Relaxed structures: Cd(0001) on TaN-ended TaN(0001) (ε-TaN structure)

The metal film is strained to fit the substrate, and the learned potential PET-MAD placed it. DFT then relaxed the substrate's upper half and the film's two nearest planes, with the rest of the film rigid.

The strained film alone (52 Cd atoms), relaxed in r2SCAN+rVV10:
52
Lattice="10.378 0 0 5.189 8.9876 0 0 0 29.7974" pbc="T T F"
Cd 4.952 2.619 15.436
Cd 5.748 5.388 15.436
Cd 6.942 0.552 15.479
Cd 9.74 1.239 15.468
Cd 2.154 1.931 15.472
Cd 7.745 3.318 15.496
Cd 10.535 4.002 15.469
Cd 2.965 4.694 15.492
Cd 8.533 6.074 15.486
Cd 11.332 6.771 15.489
Cd 14.124 7.467 15.472
Cd 6.54 8.152 15.461
Cd 9.338 8.842 15.48
Cd 5.345 1.01 18.345
Cd 3.354 3.085 18.347
Cd 4.15 5.849 18.343
Cd 15.329 8.612 18.346
Cd 2.552 0.319 18.355
Cd 8.143 1.701 18.355
Cd 10.937 2.392 18.378
Cd 6.147 3.774 18.365
Cd 8.943 4.464 18.358
Cd 11.736 5.157 18.354
Cd 6.944 6.538 18.369
Cd 9.739 7.231 18.359
Cd 12.533 7.925 18.393
Cd 6.946 0.548 21.227
Cd 9.741 1.239 21.227
Cd 2.156 1.93 21.227
Cd 4.951 2.622 21.227
Cd 7.745 3.313 21.227
Cd 10.539 4.004 21.227
Cd 2.955 4.696 21.227
Cd 5.749 5.387 21.227
Cd 8.543 6.079 21.227
Cd 11.337 6.77 21.227
Cd 14.131 7.461 21.227
Cd 6.547 8.153 21.227
Cd 9.341 8.844 21.227
Cd 2.556 0.317 24.012
Cd 5.35 1.009 24.012
Cd 8.144 1.7 24.012
Cd 10.938 2.391 24.012
Cd 3.354 3.083 24.012
Cd 6.148 3.774 24.012
Cd 8.942 4.465 24.012
Cd 11.736 5.157 24.012
Cd 4.152 5.848 24.012
Cd 6.946 6.54 24.012
Cd 9.741 7.231 24.012
Cd 12.535 7.922 24.012
Cd 15.329 8.614 24.012

The substrate's slab alone (36 N and 36 Ta atoms), relaxed in r2SCAN+rVV10:
72
Lattice="10.378 0 0 5.189 8.9876 0 0 0 29.7974" pbc="T T F"
Ta 2.595 1.499 5.5
Ta 7.784 1.499 5.5
Ta 5.187 2.997 5.5
Ta 10.376 2.997 5.5
Ta 5.189 5.993 5.5
Ta 10.379 5.993 5.5
Ta 7.781 7.49 5.5
Ta 12.97 7.49 5.5
Ta 0 0.001 6.877
N 2.028 0.001 6.921
Ta 5.189 0.001 6.877
N 7.217 0.001 6.921
N 4.175 1.757 6.923
N 9.364 1.757 6.923
N 1.579 2.737 6.92
N 6.768 2.737 6.92
Ta 2.594 4.495 6.877
N 4.623 4.495 6.921
Ta 7.783 4.495 6.877
N 9.812 4.495 6.921
N 6.769 6.251 6.923
N 11.958 6.251 6.923
N 4.174 7.231 6.92
N 9.363 7.231 6.92
Ta 2.595 1.498 8.369
Ta 7.783 1.498 8.369
Ta 5.189 2.996 8.369
Ta 10.378 2.996 8.369
Ta 5.189 5.992 8.369
Ta 10.378 5.992 8.369
Ta 7.784 7.49 8.369
Ta 12.973 7.49 8.369
Ta -0.001 -0.001 9.75
Ta 5.188 -0.001 9.75
Ta 2.594 4.493 9.75
Ta 7.782 4.493 9.75
N 2.027 -0.001 9.812
N 7.216 -0.001 9.812
N 4.174 1.756 9.812
N 9.363 1.756 9.812
N 1.579 2.736 9.812
N 6.768 2.736 9.812
N 4.622 4.493 9.812
N 9.811 4.493 9.812
N 6.769 6.25 9.812
N 11.958 6.25 9.812
N 4.174 7.23 9.812
N 9.363 7.23 9.812
Ta 2.593 1.497 11.384
Ta 7.782 1.497 11.384
Ta 5.187 2.995 11.384
Ta 10.376 2.995 11.384
Ta 5.187 5.99 11.384
Ta 10.376 5.99 11.384
Ta 7.782 7.489 11.384
Ta 12.971 7.489 11.384
N 4.222 1.669 12.567
N 9.411 1.669 12.567
N 6.816 2.821 12.567
N 12.005 2.821 12.567
N 4.521 4.492 12.567
Ta 7.781 4.492 12.566
N 9.71 4.492 12.567
Ta 12.97 4.492 12.566
N 6.817 6.163 12.567
N 12.006 6.163 12.567
N 9.411 7.315 12.567
N 14.6 7.315 12.567
N 7.116 8.986 12.567
Ta 10.375 8.986 12.566
N 12.305 8.986 12.567
Ta 15.564 8.986 12.566

The strained film alone (52 Cd atoms), relaxed in r2SCAN+rVV10:
52
Lattice="10.378 0 0 5.189 8.9876 0 0 0 29.7974" pbc="T T F"
Cd 6.881 0.484 14.608
Cd 9.675 1.175 14.608
Cd 2.091 1.867 14.608
Cd 4.885 2.558 14.608
Cd 7.679 3.249 14.608
Cd 10.473 3.941 14.608
Cd 2.889 4.632 14.608
Cd 5.683 5.324 14.608
Cd 8.477 6.015 14.608
Cd 11.272 6.706 14.608
Cd 14.066 7.397 14.608
Cd 6.482 8.089 14.608
Cd 9.276 8.78 14.608
Cd 2.493 0.258 17.536
Cd 5.287 0.95 17.536
Cd 8.081 1.641 17.536
Cd 10.875 2.332 17.536
Cd 3.291 3.024 17.536
Cd 6.085 3.715 17.536
Cd 8.879 4.407 17.536
Cd 11.673 5.098 17.536
Cd 4.089 5.789 17.536
Cd 6.883 6.481 17.536
Cd 9.678 7.172 17.536
Cd 12.472 7.863 17.536
Cd 15.266 8.555 17.536
Cd 6.884 0.485 20.449
Cd 9.679 1.177 20.449
Cd 2.095 1.868 20.449
Cd 4.889 2.56 20.449
Cd 7.683 3.251 20.449
Cd 10.477 3.942 20.449
Cd 2.893 4.634 20.449
Cd 5.687 5.325 20.449
Cd 8.481 6.016 20.449
Cd 11.275 6.708 20.449
Cd 14.069 7.399 20.449
Cd 6.485 8.09 20.449
Cd 9.279 8.782 20.449
Cd 2.494 0.255 23.235
Cd 5.288 0.947 23.235
Cd 8.082 1.638 23.235
Cd 10.876 2.329 23.235
Cd 3.292 3.021 23.235
Cd 6.086 3.712 23.235
Cd 8.88 4.403 23.235
Cd 11.674 5.095 23.235
Cd 4.091 5.786 23.235
Cd 6.885 6.477 23.235
Cd 9.679 7.169 23.235
Cd 12.473 7.86 23.235
Cd 15.267 8.551 23.235
